Relaxed point defects in HfTaTc2 (Fm-3m)

Each is one defect in a periodic cell, named by the atoms that it adds and removes. Nearby atoms may have rearranged, and its site needn't be the most stable one. Unless it was free, the lattice is the bulk crystal's, which may come from another functional.

Cu in place of one Hf atom (CuHf15Ta16Tc32), relaxed in r2SCAN:
64
Lattice="-6.413 6.413 -6.413 6.413 6.413 -6.413 6.413 -6.413 -6.413" pbc="T T T"
Tc 4.81 4.81 -14.441
Hf 3.198 3.198 -12.826
Ta 6.413 3.206 -12.826
Ta 3.206 6.413 -12.826
Tc 1.577 1.577 -11.249
Tc 4.798 1.603 -11.223
Tc 8.028 1.603 -11.223
Tc 1.603 4.798 -11.223
Tc 4.81 4.81 -11.211
Tc 1.603 8.028 -11.223
Ta 0 0 -9.668
Hf 3.198 0 -9.628
Ta 6.413 0 -9.619
Hf 9.628 0 -9.628
Hf 0 3.198 -9.628
Ta 3.206 3.206 -9.619
Hf 6.413 3.215 -9.611
Ta 0 6.413 -9.619
Hf 3.215 6.413 -9.611
Hf 0 9.628 -9.628
Tc 1.603 -1.603 -8.028
Tc 4.81 -1.615 -8.016
Tc 8.016 -1.615 -8.016
Tc -1.603 1.603 -8.028
Tc 1.603 1.603 -8.028
Tc 4.81 1.615 -8.016
Tc 8.016 1.615 -8.016
Tc -1.615 4.81 -8.016
Tc 1.615 4.81 -8.016
Tc 4.836 4.836 -7.99
Tc -1.615 8.016 -8.016
Tc 1.615 8.016 -8.016
Ta 6.413 -3.255 -6.413
Hf 3.215 -3.215 -6.413
Hf 0 0 -6.413
Ta 3.206 0 -6.413
Hf 6.413 0 -6.413
Hf -3.215 3.215 -6.413
Ta 0 3.206 -6.413
Hf 3.215 3.215 -6.413
Ta 6.413 3.255 -6.413
Ta -3.255 6.413 -6.413
Hf 0 6.413 -6.413
Ta 3.255 6.413 -6.413
Tc 4.836 -4.836 -4.836
Tc 1.603 -1.603 -4.798
Tc 4.81 -1.615 -4.81
Tc -1.603 1.603 -4.798
Tc 1.603 1.603 -4.798
Tc 4.81 1.615 -4.81
Tc -4.836 4.836 -4.836
Tc -1.615 4.81 -4.81
Tc 1.615 4.81 -4.81
Tc 4.836 4.836 -4.836
Ta 3.206 -3.206 -3.206
Ta 0 0 -3.158
Hf 3.198 0 -3.198
Ta -3.206 3.206 -3.206
Hf 0 3.198 -3.198
Ta 3.206 3.206 -3.206
Tc 1.577 -1.577 -1.577
Tc -1.577 1.577 -1.577
Tc 1.577 1.577 -1.577
Cu 0 0 0

Cu in place of one Ta atom (CuHf16Ta15Tc32), relaxed in r2SCAN:
64
Lattice="-6.413 6.413 -6.413 6.413 6.413 -6.413 6.413 -6.413 -6.413" pbc="T T T"
Tc 1.607 1.607 -14.42
Tc 4.806 1.607 -14.42
Tc 1.607 4.806 -14.42
Tc 4.806 4.806 -14.42
Ta 3.206 0.007 -12.819
Ta 0.007 3.206 -12.819
Hf 3.206 3.206 -12.78
Ta 6.406 3.206 -12.819
Ta 3.206 6.406 -12.819
Tc 1.607 -1.594 -11.219
Tc 4.806 -1.594 -11.219
Tc -1.594 1.607 -11.219
Tc 1.6 1.6 -11.226
Tc 4.813 1.6 -11.226
Tc 8.007 1.607 -11.219
Tc -1.594 4.806 -11.219
Tc 1.6 4.813 -11.226
Tc 4.813 4.813 -11.226
Tc 8.007 4.806 -11.219
Tc 1.607 8.007 -11.219
Tc 4.806 8.007 -11.219
Ta 0.007 0.007 -9.619
Hf 3.206 0.046 -9.619
Ta 6.406 0.007 -9.619
Hf 9.619 0 -9.619
Hf 0.046 3.206 -9.619
Cu 3.206 3.206 -9.619
Hf 6.367 3.206 -9.619
Ta 0.007 6.406 -9.619
Hf 3.206 6.367 -9.619
Ta 6.406 6.406 -9.619
Hf 0 9.619 -9.619
Tc 1.607 -1.594 -8.02
Tc 4.806 -1.594 -8.02
Tc -1.594 1.607 -8.02
Tc 1.6 1.6 -8.013
Tc 4.813 1.6 -8.013
Tc 8.007 1.607 -8.02
Tc -1.594 4.806 -8.02
Tc 1.6 4.813 -8.013
Tc 4.813 4.813 -8.013
Tc 8.007 4.806 -8.02
Tc 1.607 8.007 -8.02
Tc 4.806 8.007 -8.02
Hf 3.206 3.206 -6.459
Hf 3.206 -3.206 -6.413
Hf 0 0 -6.413
Ta 3.206 0.007 -6.42
Hf 6.413 0 -6.413
Hf -3.206 3.206 -6.413
Ta 0.007 3.206 -6.42
Ta 6.406 3.206 -6.42
Hf 0 6.413 -6.413
Ta 3.206 6.406 -6.42
Tc 1.607 1.607 -4.819
Tc 4.806 1.607 -4.819
Tc 1.607 4.806 -4.819
Tc 4.806 4.806 -4.819
Ta 3.206 -3.206 -3.206
Hf 3.206 0 -3.206
Ta -3.206 3.206 -3.206
Hf 0 3.206 -3.206
Ta 3.206 3.206 -3.206
Hf 0 0 0

Cu in place of one Tc atom (CuHf16Ta16Tc31), relaxed in r2SCAN:
64
Lattice="-6.413 6.413 -6.413 6.413 6.413 -6.413 6.413 -6.413 -6.413" pbc="T T T"
Tc 4.818 4.816 -17.631
Ta 3.21 3.208 -16.026
Ta 6.382 6.38 -15.996
Tc 1.607 1.605 -14.402
Tc 4.809 1.602 -14.424
Tc 8.02 1.606 -14.428
Tc 1.604 4.808 -14.424
Tc 4.811 4.81 -14.426
Tc 1.607 8.018 -14.428
Hf 0.005 0.003 -12.824
Hf 6.424 0.003 -12.823
Ta 9.628 0.002 -12.824
Hf 3.21 3.208 -12.824
Ta 6.412 3.208 -12.824
Hf 9.616 3.208 -12.824
Hf 0.005 6.423 -12.823
Ta 3.21 6.41 -12.824
Ta 0.004 9.627 -12.824
Hf 3.209 9.614 -12.824
Tc 1.607 -1.575 -11.221
Tc 4.809 -1.597 -11.224
Tc 8.02 -1.601 -11.221
Tc -1.573 1.605 -11.221
Cu 1.608 1.606 -11.221
Tc 4.788 1.605 -11.221
Tc 8.021 1.605 -11.221
Tc -1.595 4.808 -11.224
Tc 1.607 4.786 -11.221
Tc 4.81 4.808 -11.218
Tc -1.6 8.018 -11.221
Tc 1.607 8.019 -11.221
Ta 3.21 -3.199 -9.618
Hf 3.21 0.003 -9.619
Ta 6.412 0.003 -9.618
Hf 9.616 0.003 -9.619
Ta -3.198 3.208 -9.618
Hf 0.004 3.208 -9.619
Ta 3.245 3.244 -9.583
Hf 6.424 3.208 -9.619
Ta 0.004 6.41 -9.618
Hf 3.209 6.423 -9.619
Hf 0.005 9.614 -9.619
Tc 4.817 -4.805 -8.011
Tc 1.604 -1.597 -8.019
Tc 4.812 -1.599 -8.017
Tc -1.595 1.602 -8.019
Tc 1.607 1.605 -8.041
Tc 4.81 1.609 -8.019
Tc -4.803 4.816 -8.011
Tc -1.597 4.81 -8.017
Tc 1.61 4.808 -8.019
Tc 4.816 4.814 -8.013
Ta 6.382 -3.169 -6.447
Hf 0.005 0.003 -6.404
Ta 3.21 0.003 -6.416
Ta 0.004 3.208 -6.416
Hf 3.209 3.208 -6.404
Ta -3.168 6.38 -6.447
Tc 1.607 -1.601 -4.808
Tc -1.6 1.606 -4.808
Tc 1.607 1.605 -4.808
Ta 0.004 0.002 -3.2
Hf 3.209 0.003 -3.212
Hf 0.005 3.208 -3.212
